Relaxed surfaces of BaNiAs2O7 (P21/c)

Miller indices refer to the conventional cell with roughly a = 5.6 Å, b = 8.6 Å, c = 14.4 Å, beta = 113.0°. A slab's termination, or an adsorbate's site, needn't be the most stable one. Unless it was free, the lattice is the bulk crystal's, which may come from another functional.

A (100) slab (16 As, 8 Ba, 8 Ni and 56 O atoms), relaxed in r2SCAN+U with the first 40 atoms held:
88
Lattice="8.6286 0 0 0 14.4451 0 0 0 26.1387" pbc="T T F"
As 8.326 1.524 11.005
As 4.617 8.747 11.005
O 3.014 3.873 11.183
O 1.3 11.096 11.183
As 5.909 3.462 11.341
As 7.034 10.684 11.341
O 7.635 3.088 11.4
O 1.048 7.022 11.397
O 5.308 10.31 11.4
O 3.266 14.245 11.397
Ni 3.076 1.853 11.517
O 5.117 1.981 11.482
Ni 1.238 9.075 11.517
O 7.826 9.203 11.482
O 8.066 0.496 12.276
O 4.877 7.718 12.276
O 5.711 4.494 12.644
O 7.232 11.717 12.644
Ba 3.015 6.016 13.039
Ba 1.3 13.238 13.039
Ba 7.329 7.031 13.1
Ba 5.614 14.253 13.1
O 2.918 1.33 13.494
O 1.396 8.552 13.494
O 0.563 5.328 13.862
O 3.751 12.551 13.862
Ni 5.553 3.971 14.621
Ni 7.39 11.193 14.621
O 0.994 2.736 14.739
O 3.512 3.843 14.657
O 5.362 6.024 14.742
O 3.32 9.959 14.739
O 0.802 11.066 14.657
O 7.581 13.247 14.742
As 2.719 2.362 14.797
As 1.595 9.585 14.797
O 5.614 1.95 14.956
O 7.328 9.173 14.956
As 0.302 4.299 15.133
As 4.012 11.522 15.133
Ba 1.489 1.147 8.151
Ba 2.823 8.364 8.153
O 2.747 3.368 8.398
O 1.567 10.587 8.4
O 3.739 0.218 8.671
O 0.572 7.438 8.672
O 3.575 5.93 9.412
O 0.739 13.152 9.409
O 7.716 0.804 9.579
As 2.708 4.458 9.634
O 0.979 4.916 9.643
O 5.228 8.026 9.579
As 1.606 11.68 9.634
O 3.333 12.141 9.642
Ni 5.462 6.096 9.809
Ni 7.481 13.318 9.808
O 5.613 4.239 9.875
O 7.33 11.461 9.875
As 0.257 6.484 9.985
As 4.055 13.708 9.983
O 7.275 6.244 10.423
O 5.667 13.468 10.421
O 1.299 1.841 10.646
O 3.015 9.062 10.646
O 7.33 3.982 15.492
O 5.614 11.209 15.493
O 2.962 6.803 15.716
O 1.353 14.025 15.72
As 4.573 6.563 16.155
As 8.369 13.782 16.155
O 3.017 1.586 16.264
Ni 1.147 6.951 16.33
O 1.297 8.808 16.264
Ni 3.166 14.174 16.331
O 7.647 0.904 16.499
As 5.92 1.366 16.505
O 5.294 8.131 16.493
As 7.022 8.59 16.504
O 0.913 5.019 16.561
O 3.4 12.243 16.56
O 7.888 7.116 16.726
O 5.052 14.34 16.732
O 4.891 5.611 17.469
O 8.053 12.826 17.466
O 5.883 2.459 17.739
O 7.057 9.681 17.74
Ba 7.141 4.681 17.987
Ba 5.801 11.903 17.988

A (100) slab (16 As, 8 Ba, 8 Ni and 56 O atoms), relaxed in r2SCAN+U with the first 40 atoms held:
88
Lattice="8.6286 0 0 0 14.4451 0 0 0 26.1387" pbc="T T F"
As 8.326 1.524 9.758
As 4.617 8.747 9.758
O 3.014 3.873 9.936
O 1.3 11.096 9.936
As 5.909 3.462 10.094
O 1.048 7.022 10.149
As 7.034 10.684 10.094
O 3.266 14.245 10.149
O 5.117 1.981 10.235
O 7.635 3.088 10.153
O 7.826 9.203 10.235
O 5.308 10.31 10.153
Ni 3.076 1.853 10.27
Ni 1.238 9.075 10.27
O 8.066 0.496 11.029
O 4.877 7.718 11.029
O 5.711 4.494 11.397
O 7.232 11.717 11.397
Ba 3.015 6.016 11.791
Ba 1.3 13.238 11.791
Ba 7.329 7.031 11.853
Ba 5.614 14.253 11.853
O 2.918 1.33 12.247
O 1.396 8.552 12.247
O 0.563 5.328 12.615
O 3.751 12.551 12.615
O 3.512 3.843 13.409
Ni 5.553 3.971 13.374
O 0.802 11.066 13.409
Ni 7.39 11.193 13.374
As 2.719 2.362 13.55
O 0.994 2.736 13.491
O 5.362 6.024 13.495
As 1.595 9.585 13.55
O 3.32 9.959 13.491
O 7.581 13.247 13.495
O 5.614 1.95 13.708
O 7.328 9.173 13.708
As 0.302 4.299 13.886
As 4.012 11.522 13.886
Ba 1.515 1.131 6.909
Ba 2.799 8.356 6.909
O 2.714 3.358 7.151
O 1.6 10.582 7.151
O 3.745 0.157 7.407
O 0.569 7.381 7.407
O 3.459 5.932 8.142
O 0.856 13.156 8.144
O 7.73 0.883 8.305
O 5.21 8.107 8.304
As 2.653 4.444 8.391
O 0.922 4.862 8.44
As 1.662 11.668 8.391
O 3.392 12.085 8.442
O 5.6 4.19 8.627
Ni 5.439 6.118 8.58
O 7.343 11.413 8.628
Ni 7.504 13.341 8.582
As 0.27 6.462 8.75
As 4.045 13.685 8.75
O 7.302 6.245 9.197
O 5.641 13.465 9.198
O 1.307 1.818 9.423
O 3.007 9.043 9.424
O 7.322 4.004 14.221
O 5.621 11.227 14.221
O 2.988 6.801 14.447
O 1.327 14.025 14.446
As 4.584 6.584 14.894
As 8.359 13.807 14.894
O 3.029 1.634 15.016
O 1.286 8.857 15.017
Ni 1.124 6.928 15.063
Ni 3.19 14.151 15.062
O 7.707 0.962 15.202
O 5.236 8.184 15.204
As 5.976 1.379 15.253
O 0.896 4.94 15.34
As 6.967 8.602 15.253
O 3.417 12.163 15.34
O 7.773 7.115 15.502
O 5.171 14.337 15.502
O 4.883 5.666 16.237
O 8.06 12.89 16.237
O 5.916 2.465 16.493
O 7.028 9.688 16.493
Ba 7.115 4.691 16.735
Ba 5.829 11.915 16.735

A (100) slab with CO added as an adsorbate (16 As, 8 Ba, 1 C, 8 Ni and 57 O atoms), relaxed in r2SCAN+U with the first 24 atoms held:
90
Lattice="8.6286 0 0 0 14.4451 0 0 0 26.1387" pbc="T T F"
Ba 1.515 1.131 6.906
Ba 2.799 8.356 6.907
O 2.714 3.358 7.148
O 1.6 10.582 7.148
O 3.745 0.157 7.405
O 0.569 7.381 7.405
O 3.459 5.932 8.139
O 0.856 13.156 8.141
O 7.73 0.883 8.302
O 5.21 8.107 8.301
As 2.653 4.444 8.388
O 0.922 4.862 8.437
As 1.662 11.668 8.389
O 3.392 12.085 8.439
O 5.6 4.19 8.625
Ni 5.439 6.118 8.578
O 7.343 11.413 8.625
Ni 7.504 13.341 8.579
As 0.27 6.462 8.747
As 4.045 13.685 8.748
O 7.302 6.245 9.194
O 5.641 13.465 9.195
O 1.307 1.818 9.42
O 3.007 9.043 9.421
As 8.325 1.499 9.744
As 4.618 8.723 9.743
O 3.016 3.917 9.954
O 1.298 11.14 9.954
As 5.899 3.467 10.105
O 1.037 7.045 10.14
As 7.046 10.69 10.106
O 3.278 14.269 10.14
O 7.628 3.032 10.152
O 5.317 10.254 10.152
Ni 3.107 1.894 10.29
Ni 1.208 9.117 10.292
O 5.115 2.004 10.354
O 7.829 9.227 10.353
O 8.038 0.344 10.906
O 4.907 7.566 10.904
O 5.807 4.507 11.425
O 7.139 11.73 11.424
Ba 3 6.023 11.843
Ba 1.319 13.243 11.841
Ba 7.322 7.006 11.903
Ba 5.623 14.229 11.904
O 2.767 1.371 12.195
O 1.55 8.595 12.198
O 0.673 5.727 13.228
O 3.648 12.949 13.229
O 3.581 3.828 13.287
O 0.737 11.052 13.289
Ni 5.575 3.921 13.374
Ni 7.37 11.144 13.373
As 2.754 2.392 13.526
O 1.051 2.934 13.531
As 1.565 9.616 13.528
O 3.266 10.157 13.53
O 5.378 5.955 13.632
O 7.568 13.176 13.63
O 5.669 1.881 13.683
O 7.283 9.105 13.679
As 0.349 4.371 14.187
As 3.971 11.593 14.19
O 7.351 4.029 14.301
O 5.597 11.247 14.307
O 2.99 6.787 14.506
O 1.33 14.011 14.499
O 3.083 1.622 14.955
As 4.57 6.571 14.992
Ni 1.084 6.881 15.038
O 1.237 8.845 14.958
As 8.382 13.788 14.987
Ni 3.235 14.103 15.035
O 7.726 0.955 15.243
O 5.224 8.186 15.237
As 5.995 1.354 15.263
As 6.957 8.58 15.259
O 7.747 7.102 15.563
O 5.2 14.325 15.569
O 0.879 4.874 15.706
O 3.432 12.096 15.705
O 4.83 5.722 16.386
O 8.13 12.932 16.379
O 5.886 2.489 16.456
O 7.073 9.711 16.455
Ba 7.028 4.698 16.872
Ba 5.915 11.924 16.895
O 1.036 10.842 18.561
C 8.586 11.159 18.604

A (100) slab with CO added as an adsorbate (16 As, 8 Ba, 1 C, 8 Ni and 57 O atoms, net moment 2 μB), relaxed in r2SCAN+U with the first 24 atoms held:
90
Lattice="8.6286 0 0 0 14.4451 0 0 0 26.1387" pbc="T T F"
Ba 1.515 1.131 6.906
Ba 2.799 8.356 6.907
O 2.714 3.358 7.148
O 1.6 10.582 7.148
O 3.745 0.157 7.405
O 0.569 7.381 7.405
O 3.459 5.932 8.139
O 0.856 13.156 8.141
O 7.73 0.883 8.302
O 5.21 8.107 8.301
As 2.653 4.444 8.388
O 0.922 4.862 8.437
As 1.662 11.668 8.389
O 3.392 12.085 8.439
O 5.6 4.19 8.625
Ni 5.439 6.118 8.578
O 7.343 11.413 8.625
Ni 7.504 13.341 8.579
As 0.27 6.462 8.747
As 4.045 13.685 8.748
O 7.302 6.245 9.194
O 5.641 13.465 9.195
O 1.307 1.818 9.42
O 3.007 9.043 9.421
As 8.323 1.503 9.743
As 4.619 8.724 9.743
O 1.288 11.131 9.947
O 3.014 3.917 9.955
As 5.895 3.466 10.104
O 1.038 7.041 10.142
As 7.058 10.684 10.105
O 3.272 14.288 10.125
O 7.626 3.037 10.152
O 5.329 10.249 10.158
Ni 3.108 1.893 10.291
Ni 1.218 9.112 10.306
O 5.114 2.003 10.355
O 7.839 9.219 10.355
O 8.026 0.353 10.907
O 4.905 7.564 10.903
O 5.792 4.514 11.418
O 7.178 11.723 11.425
Ba 2.993 6.025 11.843
Ba 1.308 13.214 11.8
Ba 7.319 6.998 11.897
Ba 5.615 14.198 11.89
O 2.79 1.351 12.217
O 1.593 8.574 12.21
O 3.711 12.459 12.55
O 0.664 5.684 13.228
O 3.552 3.824 13.334
O 0.793 11.015 13.304
Ni 5.555 3.947 13.359
Ni 7.416 11.118 13.365
As 2.751 2.37 13.543
O 5.655 1.92 13.623
O 1.041 2.881 13.571
O 5.355 5.966 13.626
As 1.591 9.565 13.567
O 7.686 13.159 13.638
O 7.237 9.079 13.664
O 3.293 9.997 13.8
As 3.983 11.584 13.923
As 0.337 4.337 14.193
O 5.607 11.3 14.226
O 7.334 4.007 14.301
O 2.964 6.785 14.515
O 1.42 14.082 14.509
O 3.089 1.631 15.011
As 4.544 6.564 14.994
Ni 1.049 6.842 15.05
O 1.135 8.788 14.96
As 8.456 13.808 14.997
Ni 3.22 14.227 15.093
O 7.703 0.951 15.189
As 5.977 1.374 15.188
O 5.207 8.165 15.277
As 6.94 8.57 15.255
O 3.406 12.349 15.335
O 5.119 14.343 15.399
O 7.711 7.083 15.581
O 0.856 4.841 15.714
O 5.857 2.443 16.435
O 4.799 5.676 16.367
O 7.046 9.742 16.411
O 8.165 12.989 16.401
Ba 5.867 11.976 16.73
Ba 6.999 4.686 16.867
C 3.845 14.168 18.244
O 3.187 0.575 18.571

A (100) slab with CO added as an adsorbate (16 As, 8 Ba, 1 C, 8 Ni and 57 O atoms), relaxed in r2SCAN+U with the first 24 atoms held:
90
Lattice="8.6286 0 0 0 14.4451 0 0 0 26.1387" pbc="T T F"
Ba 1.515 1.131 6.906
Ba 2.799 8.356 6.907
O 2.714 3.358 7.148
O 1.6 10.582 7.148
O 3.745 0.157 7.405
O 0.569 7.381 7.405
O 3.459 5.932 8.139
O 0.856 13.156 8.141
O 7.73 0.883 8.302
O 5.21 8.107 8.301
As 2.653 4.444 8.388
O 0.922 4.862 8.437
As 1.662 11.668 8.389
O 3.392 12.085 8.439
O 5.6 4.19 8.625
Ni 5.439 6.118 8.578
O 7.343 11.413 8.625
Ni 7.504 13.341 8.579
As 0.27 6.462 8.747
As 4.045 13.685 8.748
O 7.302 6.245 9.194
O 5.641 13.465 9.195
O 1.307 1.818 9.42
O 3.007 9.043 9.421
As 8.325 1.498 9.745
As 4.618 8.724 9.743
O 3.015 3.917 9.954
O 1.298 11.138 9.953
As 5.899 3.468 10.104
O 1.039 7.044 10.138
As 7.046 10.689 10.105
O 3.275 14.271 10.136
O 7.628 3.032 10.151
O 5.316 10.256 10.151
Ni 3.107 1.894 10.29
Ni 1.208 9.117 10.292
O 5.114 2.007 10.357
O 7.829 9.226 10.351
O 8.036 0.346 10.909
O 4.907 7.57 10.906
O 5.808 4.514 11.42
O 7.142 11.73 11.424
Ba 2.997 6.029 11.833
Ba 1.325 13.241 11.836
Ba 7.322 7.005 11.896
Ba 5.61 14.227 11.907
O 2.778 1.364 12.2
O 1.554 8.593 12.196
O 3.646 12.902 13.148
O 0.668 5.724 13.222
O 3.576 3.834 13.267
O 0.738 11.046 13.291
Ni 5.568 3.929 13.364
Ni 7.368 11.135 13.367
As 2.755 2.396 13.518
O 1.048 2.932 13.508
As 1.569 9.611 13.529
O 5.375 5.959 13.631
O 3.269 10.134 13.571
O 7.565 13.169 13.644
O 5.648 1.89 13.686
O 7.266 9.098 13.669
As 0.344 4.364 14.173
As 3.966 11.608 14.16
O 7.345 4.025 14.292
O 5.594 11.252 14.296
O 2.983 6.789 14.5
O 1.333 14.024 14.496
O 3.072 1.677 14.976
As 4.56 6.57 14.988
Ni 1.077 6.873 15.027
O 1.214 8.834 14.95
As 8.379 13.806 14.984
O 7.724 0.976 15.22
O 5.219 8.181 15.247
As 6.953 8.571 15.25
As 5.985 1.363 15.26
Ni 3.161 14.138 15.284
O 7.738 7.092 15.554
O 5.207 14.328 15.571
O 0.875 4.859 15.694
O 3.448 12.1 15.688
O 4.814 5.713 16.38
O 7.082 9.707 16.44
O 8.156 12.988 16.406
O 5.881 2.485 16.467
Ba 5.944 11.911 16.832
Ba 7.022 4.708 16.857
C 2.496 0.219 17.129
O 2.032 0.687 18.04

A (100) slab with H2O added as an adsorbate (16 As, 8 Ba, 2 H, 8 Ni and 57 O atoms), relaxed in r2SCAN+U with the first 24 atoms held:
91
Lattice="8.6286 0 0 0 14.4451 0 0 0 26.1387" pbc="T T F"
Ba 1.515 1.131 6.906
Ba 2.799 8.356 6.907
O 2.714 3.358 7.148
O 1.6 10.582 7.148
O 3.745 0.157 7.405
O 0.569 7.381 7.405
O 3.459 5.932 8.139
O 0.856 13.156 8.141
O 7.73 0.883 8.302
O 5.21 8.107 8.301
As 2.653 4.444 8.388
O 0.922 4.862 8.437
As 1.662 11.668 8.389
O 3.392 12.085 8.439
O 5.6 4.19 8.625
Ni 5.439 6.118 8.578
O 7.343 11.413 8.625
Ni 7.504 13.341 8.579
As 0.27 6.462 8.747
As 4.045 13.685 8.748
O 7.302 6.245 9.194
O 5.641 13.465 9.195
O 1.307 1.818 9.42
O 3.007 9.043 9.421
As 8.326 1.497 9.744
As 4.617 8.723 9.743
O 3.015 3.917 9.954
O 1.298 11.139 9.954
As 5.899 3.466 10.105
O 1.038 7.045 10.138
As 7.044 10.69 10.106
O 3.276 14.268 10.138
O 7.627 3.028 10.156
O 5.315 10.255 10.151
Ni 3.107 1.894 10.289
Ni 1.206 9.116 10.289
O 7.828 9.227 10.348
O 5.113 2.005 10.351
O 8.038 0.335 10.9
O 4.907 7.566 10.904
O 5.807 4.508 11.423
O 7.135 11.729 11.427
Ba 3 6.023 11.84
Ba 1.322 13.24 11.838
Ba 7.323 7.007 11.898
Ba 5.62 14.233 11.901
O 2.772 1.37 12.196
O 1.54 8.597 12.199
O 0.672 5.724 13.223
O 3.653 12.948 13.232
O 3.58 3.831 13.286
O 0.729 11.057 13.301
Ni 5.576 3.924 13.373
Ni 7.359 11.152 13.38
As 2.754 2.394 13.523
O 1.051 2.932 13.53
As 1.56 9.62 13.527
O 3.262 10.16 13.532
O 5.378 5.959 13.626
O 7.563 13.186 13.623
O 5.668 1.885 13.68
O 7.273 9.108 13.667
As 0.348 4.37 14.185
As 3.968 11.594 14.198
O 7.35 4.028 14.303
O 5.592 11.248 14.33
O 2.99 6.791 14.5
O 1.328 14.027 14.484
O 3.086 1.627 14.953
As 4.568 6.57 14.986
Ni 1.085 6.88 15.028
O 1.231 8.847 14.956
As 8.381 13.801 14.973
Ni 3.233 14.108 15.031
O 7.72 0.96 15.247
O 5.222 8.185 15.236
As 6.954 8.571 15.241
As 5.986 1.36 15.262
O 7.746 7.097 15.545
O 5.195 14.33 15.569
O 0.879 4.877 15.702
O 3.408 12.102 15.704
O 4.83 5.718 16.378
O 7.088 9.701 16.439
O 8.144 12.932 16.361
O 5.877 2.497 16.452
Ba 7.028 4.7 16.879
Ba 5.897 11.949 16.939
H 8.168 10.366 17.875
H 0.056 11.786 17.9
O 8.201 11.15 18.451

A (100) slab with H2O added as an adsorbate (16 As, 8 Ba, 2 H, 8 Ni and 57 O atoms), relaxed in r2SCAN+U with the first 24 atoms held:
91
Lattice="8.6286 0 0 0 14.4451 0 0 0 26.1387" pbc="T T F"
Ba 1.515 1.131 6.906
Ba 2.799 8.356 6.907
O 2.714 3.358 7.148
O 1.6 10.582 7.148
O 3.745 0.157 7.405
O 0.569 7.381 7.405
O 3.459 5.932 8.139
O 0.856 13.156 8.141
O 7.73 0.883 8.302
O 5.21 8.107 8.301
As 2.653 4.444 8.388
O 0.922 4.862 8.437
As 1.662 11.668 8.389
O 3.392 12.085 8.439
O 5.6 4.19 8.625
Ni 5.439 6.118 8.578
O 7.343 11.413 8.625
Ni 7.504 13.341 8.579
As 0.27 6.462 8.747
As 4.045 13.685 8.748
O 7.302 6.245 9.194
O 5.641 13.465 9.195
O 1.307 1.818 9.42
O 3.007 9.043 9.421
As 8.323 1.505 9.743
As 4.62 8.73 9.741
O 3.017 3.915 9.954
O 1.298 11.138 9.953
As 5.892 3.465 10.105
O 1.04 7.044 10.138
O 5.315 10.262 10.146
As 7.047 10.69 10.104
O 3.274 14.269 10.136
O 7.624 3.039 10.153
Ni 3.112 1.891 10.279
O 5.116 1.996 10.346
Ni 1.206 9.116 10.289
O 7.827 9.224 10.341
O 8.034 0.372 10.925
O 4.918 7.578 10.905
O 5.782 4.498 11.429
O 7.143 11.733 11.418
Ba 3.015 6.056 11.835
Ba 1.307 13.238 11.843
Ba 7.324 7.028 11.91
Ba 5.615 14.211 11.91
O 2.801 1.358 12.193
O 1.543 8.584 12.193
O 0.664 5.674 13.2
O 3.625 12.948 13.23
O 3.53 3.842 13.31
O 0.75 11.056 13.273
Ni 5.491 3.954 13.382
Ni 7.38 11.149 13.375
As 2.814 2.346 13.54
As 1.58 9.622 13.513
O 3.283 10.158 13.478
O 1.102 2.87 13.617
O 5.404 5.931 13.636
O 7.288 9.122 13.63
O 7.576 13.186 13.59
O 5.633 1.919 13.677
H 7.542 2.81 14.061
O 7.464 3.788 14.115
As 0.498 4.365 14.217
As 3.973 11.584 14.176
O 5.602 11.271 14.293
O 3.004 6.763 14.483
O 1.294 14.069 14.5
O 3.147 1.582 14.966
As 4.585 6.542 15.013
O 1.277 8.875 14.956
As 8.335 13.836 14.961
O 7.648 1.011 15.123
Ni 1.116 6.926 15.082
Ni 3.198 14.054 15.054
O 5.242 8.169 15.19
As 6.971 8.576 15.213
As 5.882 1.351 15.284
O 7.778 7.107 15.47
O 5.172 14.276 15.528
O 0.871 4.887 15.737
O 3.415 12.058 15.693
O 5.811 2.5 16.438
O 4.808 5.687 16.385
O 7.091 9.732 16.379
O 8.05 13.014 16.361
Ba 5.914 11.877 16.923
Ba 7.024 4.736 17.376
O 7.345 5.017 19.599
H 7.404 5.113 20.55

A (100) slab with H2O added as an adsorbate (16 As, 8 Ba, 2 H, 8 Ni and 57 O atoms), relaxed in r2SCAN+U with the first 24 atoms held:
91
Lattice="8.6286 0 0 0 14.4451 0 0 0 26.1387" pbc="T T F"
Ba 1.515 1.131 6.906
Ba 2.799 8.356 6.907
O 2.714 3.358 7.148
O 1.6 10.582 7.148
O 3.745 0.157 7.405
O 0.569 7.381 7.405
O 3.459 5.932 8.139
O 0.856 13.156 8.141
O 7.73 0.883 8.302
O 5.21 8.107 8.301
As 2.653 4.444 8.388
O 0.922 4.862 8.437
As 1.662 11.668 8.389
O 3.392 12.085 8.439
O 5.6 4.19 8.625
Ni 5.439 6.118 8.578
O 7.343 11.413 8.625
Ni 7.504 13.341 8.579
As 0.27 6.462 8.747
As 4.045 13.685 8.748
O 7.302 6.245 9.194
O 5.641 13.465 9.195
O 1.307 1.818 9.42
O 3.007 9.043 9.421
As 8.324 1.502 9.743
As 4.619 8.724 9.745
O 3.02 3.905 9.947
O 1.3 11.143 9.956
As 5.895 3.466 10.105
O 1.038 7.057 10.133
As 7.047 10.692 10.106
O 3.275 14.265 10.138
O 7.624 3.033 10.155
O 5.317 10.257 10.153
Ni 3.107 1.886 10.292
O 5.115 2.001 10.349
Ni 1.209 9.122 10.304
O 7.83 9.231 10.355
O 8.037 0.346 10.905
O 4.909 7.573 10.912
O 5.783 4.507 11.425
O 7.143 11.74 11.42
Ba 2.982 5.988 11.783
Ba 1.321 13.257 11.846
Ba 7.336 7.011 11.906
Ba 5.62 14.218 11.89
O 2.786 1.343 12.197
O 1.498 8.596 12.23
O 0.633 5.504 12.915
O 3.646 12.956 13.244
O 3.562 3.806 13.287
O 0.75 11.078 13.311
Ni 5.562 3.87 13.354
Ni 7.385 11.181 13.37
As 2.752 2.358 13.533
O 3.268 10.162 13.501
O 1.044 2.818 13.605
As 1.557 9.628 13.551
O 7.569 13.211 13.633
O 5.674 1.832 13.656
O 5.425 5.891 13.749
O 7.322 9.153 13.677
As 0.34 4.336 14.064
O 7.347 3.969 14.245
As 3.971 11.586 14.181
O 5.603 11.262 14.297
O 2.955 6.829 14.361
O 1.33 14.038 14.515
As 4.505 6.639 14.947
O 3.137 1.6 14.957
O 1.285 8.918 15.025
As 8.381 13.809 14.998
Ni 3.24 14.09 15.049
O 5.196 8.244 15.121
As 6.939 8.617 15.236
O 7.709 0.964 15.293
As 5.976 1.356 15.255
Ni 1.156 6.935 15.254
O 7.724 7.138 15.527
O 0.852 4.919 15.562
O 5.2 14.325 15.604
O 3.438 12.069 15.707
O 5.831 2.547 16.39
O 8.135 12.924 16.373
O 4.584 5.953 16.468
O 7.013 9.708 16.469
Ba 6.934 4.795 16.7
Ba 5.919 11.955 16.87
H 2.894 6.618 17.059
O 2.034 7.094 17.133
H 2.257 8.033 17.141

A (100) slab (16 As, 8 Ba, 8 Ni and 56 O atoms), relaxed in r2SCAN+U with the first 24 atoms held:
88
Lattice="8.6286 0 0 0 14.4451 0 0 0 26.1387" pbc="T T F"
Ba 1.515 1.131 6.906
Ba 2.799 8.356 6.907
O 2.714 3.358 7.148
O 1.6 10.582 7.148
O 3.745 0.157 7.405
O 0.569 7.381 7.405
O 3.459 5.932 8.139
O 0.856 13.156 8.141
O 7.73 0.883 8.302
O 5.21 8.107 8.301
As 2.653 4.444 8.388
O 0.922 4.862 8.437
As 1.662 11.668 8.389
O 3.392 12.085 8.439
O 5.6 4.19 8.625
Ni 5.439 6.118 8.578
O 7.343 11.413 8.625
Ni 7.504 13.341 8.579
As 0.27 6.462 8.747
As 4.045 13.685 8.748
O 7.302 6.245 9.194
O 5.641 13.465 9.195
O 1.307 1.818 9.42
O 3.007 9.043 9.421
As 8.325 1.501 9.743
As 4.618 8.723 9.743
O 3.017 3.916 9.953
O 1.298 11.139 9.954
As 5.898 3.468 10.105
O 1.037 7.045 10.139
As 7.045 10.69 10.105
O 3.278 14.269 10.139
O 7.627 3.033 10.151
O 5.316 10.255 10.152
Ni 3.107 1.893 10.288
Ni 1.207 9.116 10.288
O 5.115 2.005 10.354
O 7.829 9.226 10.351
O 8.036 0.346 10.906
O 4.906 7.57 10.907
O 5.805 4.51 11.424
O 7.139 11.732 11.423
Ba 2.999 6.019 11.838
Ba 1.314 13.246 11.84
Ba 7.32 7.008 11.901
Ba 5.623 14.228 11.902
O 2.765 1.366 12.193
O 1.544 8.592 12.194
O 0.669 5.721 13.223
O 3.643 12.949 13.225
O 3.574 3.825 13.285
O 0.736 11.053 13.288
Ni 5.568 3.919 13.37
Ni 7.371 11.148 13.371
As 2.75 2.387 13.522
O 1.045 2.925 13.529
As 1.561 9.614 13.522
O 3.265 10.154 13.526
O 5.373 5.95 13.635
O 7.566 13.181 13.629
O 5.659 1.881 13.679
O 7.278 9.109 13.674
As 0.344 4.365 14.181
As 3.967 11.592 14.182
O 7.346 4.023 14.295
O 5.594 11.251 14.298
O 2.984 6.784 14.5
O 1.327 14.009 14.503
O 3.08 1.62 14.952
As 4.562 6.57 14.99
Ni 1.078 6.879 15.028
O 1.233 8.844 14.952
As 8.376 13.795 14.987
Ni 3.233 14.102 15.035
O 7.722 0.965 15.233
O 5.216 8.187 15.225
As 5.988 1.357 15.259
As 6.949 8.58 15.252
O 7.741 7.103 15.553
O 5.197 14.326 15.565
O 0.873 4.869 15.7
O 3.437 12.094 15.701
O 4.822 5.729 16.389
O 7.062 9.711 16.448
O 8.116 12.945 16.381
O 5.879 2.491 16.452
Ba 7.022 4.701 16.864
Ba 5.918 11.921 16.867
